Relaxed structures from a DFT study of gaseous Si(nBu)Cl2; name: butyldichlorosilicon

They can include metastable forms and fragments. An ion may have rearranged or come apart. Learned potentials proposed many of the starting structures.

The neutral form of Si(nBu)Cl2 (4 C, 2 Cl, 9 H and 1 Si atoms, doublet), relaxed in ωB97X-D3(BJ):
16
pbc="F F F"
Si -0.308 0.958 -2.253
C 0.101 -1.887 1.474
C 0.453 -0.922 0.343
C -0.101 0.486 0.564
C 0.277 1.471 -0.548
H 0.508 -2.892 1.288
H 0.505 -1.533 2.437
H -0.992 -1.981 1.586
H 0.065 -1.321 -0.613
H 1.55 -0.868 0.223
H -1.199 0.435 0.649
H 0.264 0.874 1.531
H -0.16 2.469 -0.367
H 1.37 1.61 -0.605
Cl -0.006 2.533 -3.543
Cl -2.328 0.568 -2.165

The cation of Si(nBu)Cl2 (4 C, 2 Cl, 9 H and 1 Si atoms, charge +1, singlet), relaxed in ωB97X-D3(BJ):
16
pbc="F F F"
Si 1.532 -0.719 0.595
C -0.738 -1.084 -0.83
C -1.325 0.255 -0.403
C -0.255 1.313 -0.125
C 0.714 0.866 0.99
H -0.093 -1.017 -1.718
H -1.507 -1.848 -1.026
H -0.18 -1.628 -0.001
H -1.965 0.116 0.484
H -1.986 0.609 -1.209
H 0.313 1.531 -1.045
H -0.724 2.258 0.185
H 1.52 1.606 1.146
H 0.195 0.738 1.955
Cl 1.757 -2.129 1.957
Cl 2.742 -0.865 -0.955

The anion of Si(nBu)Cl2 (4 C, 2 Cl, 9 H and 1 Si atoms, charge -1, singlet), relaxed in ωB97X-D3(BJ):
16
pbc="F F F"
Si -0.587 2.68 -1.274
C 1.032 -1.656 1.587
C 0.388 -1.218 0.27
C 0.189 0.297 0.161
C -0.453 0.761 -1.147
H 0.416 -1.348 2.448
H 2.026 -1.193 1.714
H 1.162 -2.75 1.641
H 1.007 -1.564 -0.578
H -0.591 -1.717 0.153
H 1.17 0.795 0.29
H -0.433 0.639 1.008
H -1.453 0.31 -1.271
H 0.161 0.432 -2.008
Cl -2.275 2.866 0.155
Cl -1.759 2.663 -3.149

The neutral form of Si(nBu)Cl (4 C, 1 Cl, 9 H and 1 Si atoms, singlet), relaxed in ωB97X-D3(BJ):
15
pbc="F F F"
Si 1.085 0.545 1.942
C 1.049 -1.011 -0.715
C -0.156 -0.217 -1.212
C -1.053 0.31 -0.089
C -0.305 1.247 0.87
H 1.751 -0.386 -0.121
H 0.745 -1.861 -0.085
H 1.654 -1.4 -1.549
H -0.756 -0.858 -1.879
H 0.192 0.63 -1.831
H -1.468 -0.538 0.481
H -1.914 0.838 -0.533
H -1.01 1.677 1.61
H 0.116 2.108 0.318
Cl 0.069 -1.082 2.794

The cation of Si(nBu)Cl (4 C, 1 Cl, 9 H and 1 Si atoms, charge +1, doublet), relaxed in ωB97X-D3(BJ):
15
pbc="F F F"
Si 1.401 0.444 1.244
C 0.82 -1.001 -0.821
C -0.457 -0.233 -1.128
C -1.134 0.311 0.133
C -0.215 1.284 0.894
H 1.683 -0.346 -0.424
H 0.68 -1.848 -0.134
H 1.342 -1.362 -1.721
H -1.143 -0.922 -1.646
H -0.243 0.585 -1.835
H -1.431 -0.519 0.795
H -2.058 0.848 -0.134
H -0.623 1.581 1.876
H -0.013 2.201 0.316
Cl 1.392 -1.025 2.587

The anion of Si(nBu)Cl (4 C, 1 Cl, 9 H and 1 Si atoms, charge -1, doublet), relaxed in ωB97X-D3(BJ):
15
pbc="F F F"
Si -1.855 1.157 1.912
C 0.998 0.134 -1.893
C 0.627 0.529 -0.464
C -0.027 -0.603 0.329
C -0.456 -0.192 1.745
H 0.102 -0.172 -2.46
H 1.472 0.967 -2.442
H 1.702 -0.718 -1.905
H 1.531 0.875 0.073
H -0.064 1.389 -0.475
H 0.676 -1.462 0.361
H -0.918 -0.955 -0.22
H -0.792 -1.09 2.298
H 0.419 0.203 2.301
Cl -3.416 -0.059 0.841
